Relaxed crystal structures

Ti2TaVN6 (P4mm), relaxed in r2SCAN:
{"group": "P4mm", "cell": {"a": 3.786, "c": 9.931}, "sites": [["Ti", "1a", 0, 0, 0], ["Ti", "1a", 0, 0, 0.3579], ["Ta", "1b", 0.5, 0.5, 0.5127], ["V", "1b", 0.5, 0.5, 0.8742], ["N", "1a", 0, 0, 0.1813], ["N", "1b", 0.5, 0.5, 0.7029], ["N", "2c", 0.5, 0, 0.4392], ["N", "2c", 0.5, 0, 0.9278]]}

Ti2TaVN6 (Pmn21), relaxed in r2SCAN:
{"group": "Pmn2_1", "cell": {"a": 2.924, "b": 7.922, "c": 7.914}, "sites": [["Ta", "2a", 0, 0.7364, 0.314], ["V", "2a", 0, 0.23, 0.1816], ["Ti", "2a", 0, 0.0622, 0.4908], ["Ti", "2a", 0, 0.5581, 0.999], ["N", "2a", 0, 0.7904, 0.8632], ["N", "2a", 0, 0.2909, 0.6252], ["N", "2a", 0, 0.6365, 0.5616], ["N", "2a", 0, 0.1278, 0.9431], ["N", "2a", 0, 0.9923, 0.1933], ["N", "2a", 0, 0.4806, 0.3096]]}

Ti2TaVN6 (R3), relaxed in r2SCAN:
{"group": "R3", "cell": {"a": 5.109, "c": 13.999}, "sites": [["Ti", "3a", 0, 0, 0.146], ["Ta", "3a", 0, 0, 0.3596], ["Ti", "3a", 0, 0, 0.6522], ["V", "3a", 0, 0, 0.8637], ["N", "9b", 0.3279, 0.0213, 0.2518], ["N", "9b", 0.693, -0.0024, 0.752]]}

Ti2TaVN6 (Ibca), no spin, relaxed in r2SCAN:
{"group": "Ibca", "cell": {"a": 9.463, "b": 9.443, "c": 9.451}, "sites": [["Ta", "8b", 0.25, 0.25, 0.25], ["V", "8c", 0.9574, 0, 0.25], ["Ti", "8d", 0.25, 0.9606, 0], ["Ti", "8e", 0, 0.25, 0.9581], ["N", "16f", 0.3956, 0.1512, 0.3796], ["N", "16f", 0.3874, 0.3952, 0.161], ["N", "16f", 0.1565, 0.3836, 0.3929]]}

Ti2TaVN6 (P4mm), relaxed in r2SCAN:
{"group": "P4mm", "cell": {"a": 2.906, "c": 12.763}, "sites": [["Ti", "1a", 0, 0, 0], ["N", "1a", 0, 0, 0.1529], ["Ta", "1a", 0, 0, 0.2937], ["N", "1b", 0.5, 0.5, 0.3333], ["N", "1a", 0, 0, 0.4978], ["Ti", "1b", 0.5, 0.5, 0.5146], ["N", "1b", 0.5, 0.5, 0.667], ["V", "1b", 0.5, 0.5, 0.7942], ["N", "1a", 0, 0, 0.8268], ["N", "1b", 0.5, 0.5, 0.9864]]}

Ti2TaVN6 (P4mm), no spin, relaxed in r2SCAN:
{"group": "P4mm", "cell": {"a": 3.788, "c": 9.933}, "sites": [["Ti", "1a", 0, 0, 0], ["N", "1a", 0, 0, 0.1844], ["Ta", "1a", 0, 0, 0.3681], ["N", "2c", 0.5, 0, 0.4474], ["Ti", "1b", 0.5, 0.5, 0.5212], ["N", "1b", 0.5, 0.5, 0.7057], ["V", "1b", 0.5, 0.5, 0.8742], ["N", "2c", 0.5, 0, 0.931]]}

Ti2TaVN6 (Cmcm), relaxed in r2SCAN:
{"group": "Cmcm", "cell": {"a": 3.908, "b": 9.436, "c": 12.176}, "sites": [["V", "4a", 0, 0, 0], ["Ta", "4c", 0, 0.0384, 0.25], ["Ti", "8f", 0, 0.7045, 0.091], ["N", "4b", 0, 0.5, 0], ["N", "8f", 0, 0.1842, 0.0738], ["N", "8f", 0, 0.898, 0.1404], ["N", "4c", 0, 0.6195, 0.25]]}

Ti2TaVN6 (P-4m2), relaxed in r2SCAN:
{"group": "P-4m2", "cell": {"a": 2.979, "c": 96.42}, "sites": [["Ta", "2g", 0, 0.5, 0.0146], ["N", "2g", 0.5, 0, 0.0084], ["N", "2e", 0, 0, 0.0299], ["Ta", "2g", 0.5, 0, 0.0453], ["N", "2g", 0, 0.5, 0.0515], ["Ta", "2g", 0, 0.5, 0.0744], ["N", "2g", 0.5, 0, 0.0682], ["N", "2e", 0, 0, 0.0897], ["Ta", "2g", 0.5, 0, 0.1044], ["N", "2g", 0, 0.5, 0.1113], ["Ti", "2g", 0, 0.5, 0.1322], ["N", "2g", 0.5, 0, 0.1322], ["Ti", "2g", 0.5, 0, 0.1548], ["N", "2g", 0, 0.5, 0.1543], ["V", "2g", 0, 0.5, 0.176], ["N", "2g", 0.5, 0, 0.1762], ["Ti", "2g", 0.5, 0, 0.1972], ["N", "2g", 0, 0.5, 0.198], ["Ti", "2g", 0, 0.5, 0.2203], ["N", "2g", 0.5, 0, 0.2196], ["V", "2g", 0.5, 0, 0.2415], ["N", "2g", 0, 0.5, 0.2415], ["Ti", "2g", 0, 0.5, 0.2626], ["N", "2g", 0.5, 0, 0.2634], ["Ti", "2g", 0.5, 0, 0.2857], ["N", "2g", 0, 0.5, 0.2849], ["V", "2g", 0, 0.5, 0.3069], ["N", "2g", 0.5, 0, 0.3068], ["Ti", "2g", 0.5, 0, 0.3279], ["N", "2g", 0, 0.5, 0.3287], ["Ti", "2g", 0, 0.5, 0.3513], ["N", "2g", 0.5, 0, 0.3505], ["V", "2g", 0.5, 0, 0.3725], ["N", "2g", 0, 0.5, 0.372], ["N", "2g", 0.5, 0, 0.3937], ["N", "2g", 0.5, 0, 0.4051], ["N", "2g", 0, 0.5, 0.4338], ["N", "2g", 0, 0.5, 0.4452], ["N", "2g", 0.5, 0, 0.4742], ["N", "2g", 0.5, 0, 0.4855]]}

Ti2TaVN6 (P-4m2), relaxed in r2SCAN:
{"group": "P-4m2", "cell": {"a": 2.964, "c": 97.676}, "sites": [["Ti", "2g", 0, 0.5, 0.0115], ["N", "2g", 0.5, 0, 0.0106], ["V", "2g", 0.5, 0, 0.0324], ["N", "2g", 0, 0.5, 0.0324], ["Ti", "2g", 0, 0.5, 0.0537], ["N", "2g", 0.5, 0, 0.0543], ["Ta", "2g", 0.5, 0, 0.0815], ["N", "2g", 0, 0.5, 0.0747], ["N", "2e", 0, 0, 0.096], ["Ta", "2g", 0, 0.5, 0.1106], ["N", "2g", 0.5, 0, 0.1174], ["Ti", "2g", 0.5, 0, 0.1384], ["N", "2g", 0, 0.5, 0.1378], ["V", "2g", 0, 0.5, 0.1597], ["N", "2g", 0.5, 0, 0.1597], ["Ti", "2g", 0.5, 0, 0.1806], ["N", "2g", 0, 0.5, 0.1814], ["Ti", "2g", 0, 0.5, 0.2036], ["N", "2g", 0.5, 0, 0.2027], ["V", "2g", 0.5, 0, 0.2244], ["N", "2g", 0, 0.5, 0.2245], ["Ti", "2g", 0, 0.5, 0.2458], ["N", "2g", 0.5, 0, 0.2463], ["Ta", "2g", 0.5, 0, 0.2737], ["N", "2g", 0, 0.5, 0.2668], ["N", "2e", 0, 0, 0.2882], ["Ta", "2g", 0, 0.5, 0.3026], ["N", "2g", 0.5, 0, 0.3096], ["Ti", "2g", 0.5, 0, 0.3303], ["N", "2g", 0, 0.5, 0.3303], ["Ti", "2g", 0, 0.5, 0.3531], ["N", "2g", 0.5, 0, 0.3523], ["V", "2g", 0.5, 0, 0.374], ["N", "2g", 0, 0.5, 0.3737], ["N", "2g", 0.5, 0, 0.3949], ["N", "2g", 0.5, 0, 0.4063], ["N", "2g", 0, 0.5, 0.4346], ["N", "2g", 0, 0.5, 0.4458], ["N", "2g", 0.5, 0, 0.4745], ["N", "2g", 0.5, 0, 0.4857]]}

Ti2TaVN6 (P2221), relaxed in r2SCAN:
{"group": "P222_1", "cell": {"a": 4.196, "b": 110.687, "c": 4.222}, "sites": [["Ti", "2c", 0, 0.1155, 0.25], ["Ti", "2c", 0, 0.1524, 0.25], ["Ti", "2c", 0, 0.2294, 0.25], ["Ti", "2c", 0, 0.2661, 0.25], ["Ti", "2c", 0, 0.6774, 0.25], ["Ti", "2c", 0, 0.7137, 0.25], ["Ti", "2c", 0, 0.7907, 0.25], ["Ti", "2c", 0, 0.8274, 0.25], ["Ti", "2d", 0.5, 0.1726, 0.25], ["Ti", "2d", 0.5, 0.2093, 0.25], ["Ti", "2d", 0.5, 0.2863, 0.25], ["Ti", "2d", 0.5, 0.3226, 0.25], ["Ti", "2d", 0.5, 0.7339, 0.25], ["Ti", "2d", 0.5, 0.7706, 0.25], ["Ti", "2d", 0.5, 0.8476, 0.25], ["Ti", "2d", 0.5, 0.8845, 0.25], ["Ta", "2c", 0, 0.0127, 0.25], ["Ta", "2c", 0, 0.0649, 0.25], ["Ta", "2c", 0, 0.9089, 0.25], ["Ta", "2c", 0, 0.9605, 0.25], ["Ta", "2d", 0.5, 0.0395, 0.25], ["Ta", "2d", 0.5, 0.0911, 0.25], ["Ta", "2d", 0.5, 0.9351, 0.25], ["Ta", "2d", 0.5, 0.9873, 0.25], ["V", "2c", 0, 0.191, 0.25], ["V", "2c", 0, 0.3047, 0.25], ["V", "2c", 0, 0.7522, 0.25], ["V", "2c", 0, 0.8658, 0.25], ["V", "2d", 0.5, 0.1342, 0.25], ["V", "2d", 0.5, 0.2478, 0.25], ["V", "2d", 0.5, 0.6953, 0.25], ["V", "2d", 0.5, 0.809, 0.25], ["N", "2c", 0, 0.0449, 0.25], ["N", "2c", 0, 0.0969, 0.25], ["N", "2c", 0, 0.134, 0.25], ["N", "2c", 0, 0.172, 0.25], ["N", "2c", 0, 0.2099, 0.25], ["N", "2c", 0, 0.2478, 0.25], ["N", "2c", 0, 0.2856, 0.25], ["N", "2c", 0, 0.3234, 0.25], ["N", "2c", 0, 0.38, 0.25], ["N", "2c", 0, 0.3899, 0.25], ["N", "2c", 0, 0.5412, 0.25], ["N", "2c", 0, 0.551, 0.25], ["N", "2c", 0, 0.6469, 0.25], ["N", "2c", 0, 0.6568, 0.25], ["N", "2c", 0, 0.6954, 0.25], ["N", "2c", 0, 0.7332, 0.25], ["N", "2c", 0, 0.7712, 0.25], ["N", "2c", 0, 0.8091, 0.25], ["N", "2c", 0, 0.8469, 0.25], ["N", "2c", 0, 0.8851, 0.25], ["N", "2c", 0, 0.9405, 0.25], ["N", "2c", 0, 0.9927, 0.25], ["N", "2d", 0.5, 0.0073, 0.25], ["N", "2d", 0.5, 0.0595, 0.25], ["N", "2d", 0.5, 0.1149, 0.25], ["N", "2d", 0.5, 0.1531, 0.25], ["N", "2d", 0.5, 0.1909, 0.25], ["N", "2d", 0.5, 0.2288, 0.25], ["N", "2d", 0.5, 0.2668, 0.25], ["N", "2d", 0.5, 0.3046, 0.25], ["N", "2d", 0.5, 0.3431, 0.25], ["N", "2d", 0.5, 0.3531, 0.25], ["N", "2d", 0.5, 0.4751, 0.25], ["N", "2d", 0.5, 0.485, 0.25], ["N", "2d", 0.5, 0.5837, 0.25], ["N", "2d", 0.5, 0.5936, 0.25], ["N", "2d", 0.5, 0.6766, 0.25], ["N", "2d", 0.5, 0.7144, 0.25], ["N", "2d", 0.5, 0.7522, 0.25], ["N", "2d", 0.5, 0.7901, 0.25], ["N", "2d", 0.5, 0.828, 0.25], ["N", "2d", 0.5, 0.866, 0.25], ["N", "2d", 0.5, 0.9031, 0.25], ["N", "2d", 0.5, 0.9551, 0.25], ["N", "4e", 0.25, 0.0261, 0], ["N", "4e", 0.25, 0.0782, 0]]}

Ti2TaVN6 (P4mm), relaxed in PBEsol:
{"group": "P4mm", "cell": {"a": 3.783, "c": 9.849}, "sites": [["Ti", "1a", 0, 0, 0], ["N", "1a", 0, 0, 0.1855], ["Ta", "1a", 0, 0, 0.3714], ["N", "2c", 0.5, 0, 0.4503], ["Ti", "1b", 0.5, 0.5, 0.5234], ["N", "1b", 0.5, 0.5, 0.7089], ["V", "1b", 0.5, 0.5, 0.8795], ["N", "2c", 0.5, 0, 0.9331]]}

Ti2TaVN6 (C2/m), relaxed in r2SCAN:
{"group": "C2/m", "cell": {"a": 10.111, "b": 3.886, "c": 26.555, "beta": 96.24}, "sites": [["Ti", "4i", 0.1317, 0, 0.0945], ["Ti", "4i", 0.1465, 0, 0.8524], ["Ti", "4i", 0.2158, 0, 0.4585], ["Ti", "4i", 0.231, 0, 0.7163], ["Ta", "4i", 0.1201, 0, 0.3443], ["Ta", "4i", 0.1352, 0, 0.6022], ["V", "4i", 0.2036, 0, 0.2015], ["V", "4i", 0.218, 0, 0.9594], ["N", "4i", 0.0507, 0, 0.1689], ["N", "4i", 0.0534, 0, 0.4184], ["N", "4i", 0.065, 0, 0.9268], ["N", "4i", 0.0681, 0, 0.6764], ["N", "4i", 0.2081, 0, 0.2764], ["N", "4i", 0.2222, 0, 0.5346], ["N", "4i", 0.2286, 0, 0.0326], ["N", "4i", 0.2421, 0, 0.7909], ["N", "4i", 0.3075, 0, 0.1479], ["N", "4i", 0.3118, 0, 0.3975], ["N", "4i", 0.3223, 0, 0.9057], ["N", "4i", 0.3269, 0, 0.6551]]}
